Relaxed structures: F-43m SiC(111)B on P63mc GaN(10-10)

4 cells of SiC(111)B on 2 of GaN(10-10), with [10-1] along [1-21-3]; the film is strained by +3.5% and −2.7% in the plane and +0.1% along its normal. The learned potential PET-MAD placed the film on the substrate, for up to three pairs of terminations. DFT then relaxed up to 6 Å on each side of the interface, with the rest of the substrate held and the rest of the film rigid, and the same atoms of each slab alone.

The interface (36 C, 28 Ga, 28 N and 36 Si atoms), relaxed in r2SCAN+rVV10:
128
Lattice="3.1824 5.1828 0 -3.1824 5.1828 0 0 0 53.76" pbc="T T F"
N 0 3.224 6.545
N 0 8.407 6.545
Ga -0.001 5.015 6.809
Ga -0.001 10.198 6.809
Ga -1.59 2.605 7.349
Ga 1.593 2.605 7.349
N -1.592 5.841 7.423
N 1.591 5.841 7.423
N -1.59 3.223 9.27
N 1.592 3.223 9.27
Ga -1.592 5.163 9.324
Ga 1.59 5.163 9.324
N -0.002 0.646 10.187
Ga 0.001 2.606 10.178
N -0.002 5.829 10.187
Ga 0.001 7.788 10.178
Ga 0 0 12.026
N 0 3.23 12.026
Ga 0 5.183 12.026
N 0 8.413 12.026
Ga -1.591 2.591 12.945
Ga 1.591 2.591 12.945
N -1.591 5.822 12.945
N 1.591 5.822 12.945
N -1.591 3.23 14.782
N 1.591 3.23 14.782
Ga -1.591 5.183 14.782
Ga 1.591 5.183 14.782
N 0 0.639 15.701
Ga 0 2.591 15.701
N 0 5.822 15.701
Ga 0 7.774 15.701
Ga 0 0 17.538
N 0 3.23 17.538
Ga 0 5.183 17.538
N 0 8.413 17.538
Ga -1.591 2.591 18.457
Ga 1.591 2.591 18.457
N -1.591 5.822 18.457
N 1.591 5.822 18.457
N -1.571 3.239 20.264
N 1.615 3.237 20.276
Ga -1.593 5.188 20.305
Ga 1.566 5.186 20.308
N -0.019 0.659 21.198
Ga 0.019 2.615 21.174
Ga 0.033 7.763 21.167
N -0.027 5.816 21.303
N 0.068 3.267 22.976
Ga 3.136 5.173 23.007
N 0.127 8.412 22.959
Ga -0.046 5.194 23.212
Ga -1.471 2.595 23.932
Ga -1.484 7.854 23.856
N 1.6 5.763 24.103
N -1.814 5.923 24.077
C -2.437 5.862 25.563
C -1.167 8.445 25.715
C -1.149 3.166 25.81
Si 2.15 5.106 25.849
Si 0.493 2.418 26.364
Si -1.058 4.986 26.392
Si 0.38 7.606 26.431
C 2.078 5.118 28.04
C 0.485 2.448 28.226
C -1.107 5.044 28.238
C 0.438 7.643 28.265
Si 0.516 4.236 28.78
Si 2.063 6.816 28.811
Si 0.445 9.43 28.784
Si -1.129 6.8 28.868
C 0.491 4.263 30.681
C -1.122 6.843 30.729
C 2.063 6.847 30.7
C 0.46 9.448 30.687
Si 0.473 0.834 31.324
Si -1.118 3.425 31.324
Si 2.064 3.425 31.324
Si 0.473 6.017 31.324
C 0.473 0.812 33.209
C -1.118 3.403 33.209
C 2.065 3.403 33.209
C 0.473 5.995 33.209
Si 0.473 2.561 33.837
Si -1.118 5.153 33.837
Si 2.064 5.153 33.837
Si 0.473 7.744 33.837
C 0.473 2.539 35.722
C -1.118 5.131 35.722
C 2.065 5.131 35.722
C 0.473 7.722 35.722
Si 0.473 4.289 36.35
Si -1.118 6.88 36.35
Si 2.064 6.88 36.35
Si 0.473 9.472 36.35
C 0.473 4.267 38.235
C -1.118 6.858 38.235
C 2.065 6.858 38.235
C 0.473 9.45 38.235
Si 0.473 0.834 38.863
Si -1.118 3.425 38.863
Si 2.064 3.425 38.863
Si 0.473 6.017 38.863
C 0.473 0.812 40.748
C -1.118 3.403 40.748
C 2.065 3.403 40.748
C 0.473 5.995 40.748
Si 0.473 2.561 41.376
Si -1.118 5.153 41.376
Si 2.064 5.153 41.376
Si 0.473 7.744 41.376
C 0.459 2.599 43.262
C -1.117 5.164 43.264
C 2.066 5.181 43.308
C 0.489 7.783 43.262
Si -1.118 6.94 43.757
Si 0.467 4.346 43.913
Si 2.065 6.945 43.915
Si 0.481 9.528 43.915
C -1.119 6.995 45.531
C 0.452 4.375 45.88
C 2.064 6.982 45.892
C 0.492 9.558 45.885
Si 0.542 0.992 46.343
Si 2.063 3.501 46.344
Si 0.403 6.174 46.341
Si -1.118 3.541 46.602
C -1.118 6.974 47.226

The strained slab of F-43m SiC(111)B alone (36 C and 36 Si atoms), relaxed in r2SCAN+rVV10:
72
Lattice="3.1824 5.1828 0 -3.1824 5.1828 0 0 0 34.56" pbc="T T F"
C -2.702 5.925 6.51
C -1.079 3.243 6.559
C -1.143 8.426 6.557
Si 0.481 2.445 7.1
Si -1.367 4.917 7.074
Si 2.329 4.916 7.074
Si 0.48 7.844 7.066
C 0.48 2.475 9.014
C -1.086 5.082 8.956
C 2.047 5.081 8.956
C 0.48 7.631 8.97
Si 0.48 4.224 9.585
Si -1.122 6.833 9.59
Si 2.082 6.832 9.589
Si 0.48 9.415 9.567
C 0.48 4.268 11.48
C -1.107 6.851 11.484
C 2.067 6.851 11.484
C 0.48 9.446 11.466
Si 0.48 0.839 12.096
Si -1.111 3.43 12.096
Si 2.071 3.43 12.096
Si 0.48 6.021 12.096
C 0.48 0.817 13.981
C -1.111 3.408 13.981
C 2.072 3.408 13.981
C 0.48 5.999 13.981
Si 0.48 2.566 14.609
Si -1.111 5.157 14.609
Si 2.071 5.157 14.609
Si 0.48 7.749 14.609
C 0.48 2.544 16.494
C -1.111 5.135 16.494
C 2.072 5.135 16.494
C 0.48 7.727 16.494
Si 0.48 4.294 17.122
Si -1.111 6.885 17.122
Si 2.071 6.885 17.122
Si 0.48 9.476 17.122
C 0.48 4.272 19.007
C -1.111 6.863 19.007
C 2.072 6.863 19.007
C 0.48 9.454 19.007
Si 0.48 0.839 19.635
Si -1.111 3.43 19.635
Si 2.071 3.43 19.635
Si 0.48 6.021 19.635
C 0.48 0.817 21.52
C -1.111 3.408 21.52
C 2.072 3.408 21.52
C 0.48 5.999 21.52
Si 0.48 2.566 22.148
Si -1.111 5.157 22.148
Si 2.071 5.157 22.148
Si 0.48 7.749 22.148
C 0.466 2.604 24.035
C -1.11 5.169 24.036
C 0.497 7.788 24.034
C 2.073 5.185 24.081
Si -1.11 6.945 24.529
Si 0.474 4.351 24.685
Si 2.072 6.949 24.687
Si 0.488 9.533 24.687
C -1.112 6.999 26.303
C -2.683 4.38 26.657
C 0.459 4.38 26.652
C 2.071 6.986 26.665
Si 0.549 0.996 27.115
Si 2.07 3.506 27.117
Si 0.41 6.178 27.114
Si -1.111 3.546 27.375
C -1.11 6.979 27.998

The interface (36 C, 28 Ga, 28 N and 36 Si atoms), relaxed in r2SCAN+rVV10:
128
Lattice="3.1824 5.1828 0 -3.1824 5.1828 0 0 0 53.76" pbc="T T F"
N 0 3.224 6.801
N 0 8.407 6.801
Ga -0.001 5.015 7.065
Ga -0.001 10.198 7.065
Ga -1.59 2.605 7.606
Ga 1.593 2.605 7.606
N -1.592 5.841 7.679
N 1.591 5.841 7.679
N -1.59 3.223 9.526
N 1.592 3.223 9.526
Ga -1.592 5.163 9.58
Ga 1.59 5.163 9.58
N -0.002 0.646 10.444
Ga 0.001 2.606 10.434
N -0.002 5.829 10.444
Ga 0.001 7.788 10.434
Ga 0 0 12.282
N 0 3.23 12.282
Ga 0 5.183 12.282
N 0 8.413 12.282
Ga -1.591 2.591 13.201
Ga 1.591 2.591 13.201
N -1.591 5.822 13.201
N 1.591 5.822 13.201
N -1.591 3.23 15.038
N 1.591 3.23 15.038
Ga -1.591 5.183 15.038
Ga 1.591 5.183 15.038
N 0 0.639 15.957
Ga 0 2.591 15.957
N 0 5.822 15.957
Ga 0 7.774 15.957
Ga 0 0 17.794
N 0 3.23 17.794
Ga 0 5.183 17.794
N 0 8.413 17.794
Ga -1.591 2.591 18.713
Ga 1.591 2.591 18.713
N -1.591 5.822 18.713
N 1.591 5.822 18.713
Ga -1.591 5.177 20.529
Ga 1.592 5.18 20.528
N -1.591 3.223 20.584
N 1.592 3.229 20.562
N -0.003 0.638 21.405
N 0.004 5.82 21.405
Ga 0.017 2.579 21.494
Ga -0.016 7.761 21.493
Ga -3.129 5.189 23.227
Ga -0.051 5.189 23.228
N 0.065 3.246 23.375
N -0.062 8.429 23.375
N 1.593 5.938 23.963
N -1.59 5.764 24.101
Ga -1.59 2.771 24.169
Ga -1.59 7.629 24.384
Si 1.593 5.792 25.619
C 1.594 7.664 26.42
C 0.138 5.154 26.629
C 3.049 5.154 26.628
C -1.589 7.722 26.556
Si -1.589 4.327 26.97
Si 0.048 1.732 27.221
Si -0.043 6.915 27.22
Si 1.594 4.196 27.37
C -1.588 4.342 28.981
C -0.006 1.758 29.097
C 0.012 6.941 29.096
C 1.594 4.306 29.191
Si -0.02 3.506 29.724
Si -1.588 6.088 29.692
Si 1.594 6.09 29.723
Si 0.026 8.689 29.723
C 0.003 3.534 31.601
C -1.588 6.126 31.601
C 1.594 6.126 31.601
C 0.003 8.717 31.601
Si 0.002 0.101 32.23
Si -1.589 2.693 32.23
Si 1.593 2.693 32.23
Si 0.002 5.284 32.23
C 0.003 0.079 34.114
C -1.588 2.671 34.114
C 1.594 2.671 34.114
C 0.003 5.262 34.114
Si 0.002 1.829 34.743
Si -1.589 4.42 34.743
Si 1.593 4.42 34.743
Si 0.002 7.012 34.743
C 0.003 1.807 36.628
C -1.588 4.398 36.628
C 1.594 4.398 36.628
C 0.003 6.99 36.628
Si 0.002 3.557 37.256
Si -1.589 6.148 37.256
Si 1.593 6.148 37.256
Si 0.002 8.739 37.256
C 0.003 3.534 39.141
C -1.588 6.126 39.141
C 1.594 6.126 39.141
C 0.003 8.717 39.141
Si 0.002 0.101 39.769
Si -1.589 2.693 39.769
Si 1.593 2.693 39.769
Si 0.002 5.284 39.769
C 0.003 0.079 41.654
C -1.588 2.671 41.654
C 1.594 2.671 41.654
C 0.003 5.262 41.654
Si 0.002 1.829 42.282
Si -1.589 4.42 42.282
Si 1.593 4.42 42.282
Si 0.002 7.012 42.282
C 0.001 1.861 44.179
C -1.589 4.447 44.181
C 1.593 4.454 44.16
C 0.004 7.045 44.179
Si -1.588 6.21 44.728
Si -0.006 3.614 44.815
Si 1.593 6.217 44.808
Si 0.01 8.798 44.817
C 0.046 3.665 46.691
C 1.593 6.22 46.698
C -1.59 6.251 46.734
C -0.039 8.846 46.695
Si -0.034 0.214 46.979
Si 1.594 2.879 46.968
Si 0.037 5.396 46.982

The strained slab of F-43m SiC(111)B alone (36 C and 36 Si atoms), relaxed in r2SCAN+rVV10:
72
Lattice="3.1824 5.1828 0 -3.1824 5.1828 0 0 0 34.56" pbc="T T F"
Si 1.597 6.015 6.659
C 0.12 5.185 7.521
C 3.073 5.185 7.521
C 1.597 7.657 7.532
C -1.586 7.697 7.617
Si -1.586 4.316 7.903
Si 0.098 1.756 8.22
Si 1.597 4.172 8.239
Si -0.087 6.939 8.219
C -1.586 4.348 9.922
C -0.009 1.74 10.088
C 1.597 4.338 10.095
C 0.02 6.922 10.088
Si -0.009 3.509 10.661
Si -1.586 6.086 10.659
Si 1.597 6.091 10.689
Si 0.02 8.691 10.661
C 0.006 3.533 12.556
C -1.586 6.124 12.556
C 1.597 6.124 12.556
C 0.006 8.716 12.556
Si 0.005 0.1 13.184
Si -1.586 2.691 13.184
Si 1.596 2.691 13.184
Si 0.005 5.283 13.184
C 0.005 0.078 15.069
C -1.586 2.669 15.069
C 1.597 2.669 15.069
C 0.006 5.261 15.069
Si 0.005 1.827 15.697
Si -1.586 4.419 15.697
Si 1.596 4.419 15.697
Si 0.005 7.01 15.697
C 0.005 1.805 17.582
C -1.586 4.397 17.582
C 1.597 4.397 17.582
C 0.005 6.988 17.582
Si 0.005 3.555 18.21
Si -1.586 6.146 18.21
Si 1.596 6.146 18.21
Si 0.005 8.738 18.21
C 0.006 3.533 20.095
C -1.586 6.124 20.095
C 1.597 6.124 20.095
C 0.006 8.716 20.095
Si 0.005 0.1 20.723
Si -1.586 2.691 20.723
Si 1.596 2.691 20.723
Si 0.005 5.283 20.723
C 0.005 0.078 22.608
C -1.586 2.669 22.608
C 1.597 2.669 22.608
C 0.006 5.261 22.608
Si 0.005 1.827 23.236
Si -1.586 4.419 23.236
Si 1.596 4.419 23.236
Si 0.005 7.01 23.236
C 0.003 1.859 25.134
C -1.587 4.445 25.135
C 1.596 4.452 25.114
C 0.007 7.043 25.134
Si -1.586 6.208 25.682
Si -0.003 3.613 25.769
Si 1.596 6.215 25.763
Si 0.013 8.797 25.771
C 0.048 3.663 27.645
C -0.036 8.845 27.649
C -1.587 6.249 27.688
C 1.596 6.219 27.652
Si -0.032 0.212 27.933
Si 1.596 2.877 27.922
Si 0.039 5.394 27.936
